Relaxed point defects in Zn3TeSe2 (Cc)

Each is one defect in a periodic cell, named by the atoms that it adds and removes. Nearby atoms may have rearranged, and its site needn't be the most stable one. Unless it was free, the lattice is the bulk crystal's, which may come from another functional.

One interstitial F atom (FSe16Te8Zn24, charge +1), relaxed in HSE06:
49
Lattice="-5.899 6.1391 6.684 -5.899 -6.1391 6.684 8.2769 6.1391 6.679" pbc="T T T"
Zn -1.359 -0.931 3.34
Se -2.377 1.125 4.093
Se 1.228 3.294 4.18
Zn -2.387 0.942 6.51
Zn 1.352 3.226 6.634
Zn -5.742 3.165 6.674
Zn -5.766 -1.124 6.769
Zn -2.224 4.983 6.798
Zn 4.915 5.006 6.778
Te 0.15 0.95 7.267
Se -3.4 2.939 7.398
Se -3.441 -1.019 7.512
Se 3.64 3.047 7.516
Se 0.096 5.107 7.528
Se 7.229 5.111 7.579
Zn -3.245 2.74 9.807
F -4.221 4.48 9.77
Zn -6.965 -3.099 9.967
Zn -3.545 -0.889 9.965
Zn 3.697 3.008 9.983
Zn 0.004 5.14 9.974
Zn 0.2 1.097 10.095
Zn -6.961 1.194 10.099
Zn 3.572 7.344 10.081
Zn 0.112 9.073 10.059
Zn -3.401 7.507 10.178
Te -1.08 -1.025 10.838
Se 2.49 1.048 10.85
Se -1.056 3.084 10.793
Te -8.153 -0.984 10.895
Se -4.649 1.101 10.878
Se -8.189 3.141 10.905
Te 2.453 5.123 10.854
Se -1.113 7.135 10.899
Se 2.407 9.308 10.886
Te -4.918 5.637 11.371
Zn -4.701 0.97 13.332
Zn 2.363 1.006 13.336
Zn -0.978 3.123 13.293
Zn -1.179 7.172 13.349
Zn -8.178 3.131 13.373
Zn -4.413 4.696 13.747
Te -2.248 1.041 14.176
Se 1.301 3.033 14.186
Te 1.286 7.193 14.198
Te -9.376 0.996 14.288
Se -5.869 2.909 14.28
Se -2.133 5.078 14.257
Zn -2.322 5.137 16.723

One interstitial F atom (FSe16Te8Zn24, atomic moments summing to 0.6 μB), relaxed in HSE06:
49
Lattice="-5.899 6.1391 6.684 -5.899 -6.1391 6.684 8.2769 6.1391 6.679" pbc="T T T"
Zn -1.238 -1.009 3.281
Zn -1.058 2.996 3.312
Se -2.326 1.033 4.07
Se 1.235 3.248 4.202
Zn -2.276 0.848 6.49
Zn -5.895 -5.135 6.687
Zn -5.695 3.144 6.655
Zn 1.326 3.198 6.665
Zn -5.762 -1.139 6.782
Zn -2.235 4.936 6.799
Zn 4.901 4.992 6.794
Se -3.352 2.832 7.294
Se -3.434 -1.052 7.523
Se 3.631 3.042 7.542
Se 0.094 5.134 7.532
Te 0.113 1.059 7.574
F -4.108 4.482 9.36
Zn -3.267 2.792 9.751
Zn -3.556 -0.914 9.993
Zn 3.686 2.989 10.007
Zn -0.022 5.158 9.99
Zn 0.106 9.11 10.039
Zn -6.956 1.174 10.105
Zn 3.609 7.325 10.11
Zn 0.126 1.198 10.189
Zn -3.43 7.414 10.166
Te -8.156 -1.007 10.884
Te -1.094 -1.011 10.878
Se -4.635 1.117 10.865
Se 2.46 1.056 10.895
Se -8.191 3.125 10.888
Se -1.131 3.167 10.889
Te 2.441 5.115 10.866
Se -1.112 7.172 10.9
Se 2.413 9.295 10.868
Te -4.907 5.565 11.25
Zn -4.71 1.019 13.332
Zn -8.148 3.118 13.36
Zn -1.031 3.171 13.366
Zn -1.181 7.17 13.356
Zn -4.535 4.937 13.73
Te -2.255 1.038 14.198
Se 1.282 3.028 14.206
Te 1.293 7.191 14.196
Se 1.334 11.22 14.205
Te -9.341 0.995 14.262
Se -5.839 2.985 14.262
Se -2.203 5.123 14.276
Zn -2.346 5.162 16.735

One interstitial F atom (FSe16Te8Zn24, charge -1), relaxed in HSE06:
49
Lattice="-5.899 6.1391 6.684 -5.899 -6.1391 6.684 8.2769 6.1391 6.679" pbc="T T T"
Zn -1.126 -1 3.374
Zn -0.97 2.915 3.383
Se 1.345 3.181 4.165
Se -2.198 1.003 4.293
Zn -5.779 3.188 6.632
Zn 1.379 3.164 6.611
Zn -5.779 -1.179 6.781
Zn -2.203 5.012 6.758
Zn 4.893 4.98 6.847
Zn -2.355 1.006 6.9
Se -3.462 -1.114 7.479
Te 0.205 1.023 7.484
Se -3.496 3.1 7.459
Se 3.664 3.004 7.564
Se 0.108 5.059 7.563
Se 7.211 5.113 7.575
F -2.358 1.028 9.23
Zn -3.409 -0.814 9.937
Zn -3.285 2.743 9.936
Zn 3.684 2.926 10.033
Zn 0.018 5.11 10.026
Zn 0.168 9.047 10.021
Zn -6.977 1.122 10.14
Zn 0.044 1.111 10.089
Zn -3.435 7.261 10.171
Zn 3.793 7.256 10.159
Te -8.165 -1.083 10.849
Te -4.538 4.98 10.834
Se 2.442 1 10.882
Se -8.173 3.112 10.866
Te 2.49 5.089 10.865
Se -1.082 7.129 10.892
Se 2.479 9.209 10.855
Te -1.004 -1.131 10.953
Se -4.722 1.001 10.993
Se -1.021 3.135 10.959
Zn 2.391 0.989 13.335
Zn -8.096 3.129 13.327
Zn -4.748 0.98 13.421
Zn -0.978 3.154 13.397
Zn -4.528 4.957 13.423
Zn -1.156 7.128 13.356
Te -9.329 1.03 14.236
Te -2.253 1.032 14.243
Se -5.801 3.027 14.245
Se -2.222 5.091 14.241
Te 1.309 7.176 14.213
Se 1.316 2.989 14.265
Zn -2.367 5.12 16.707
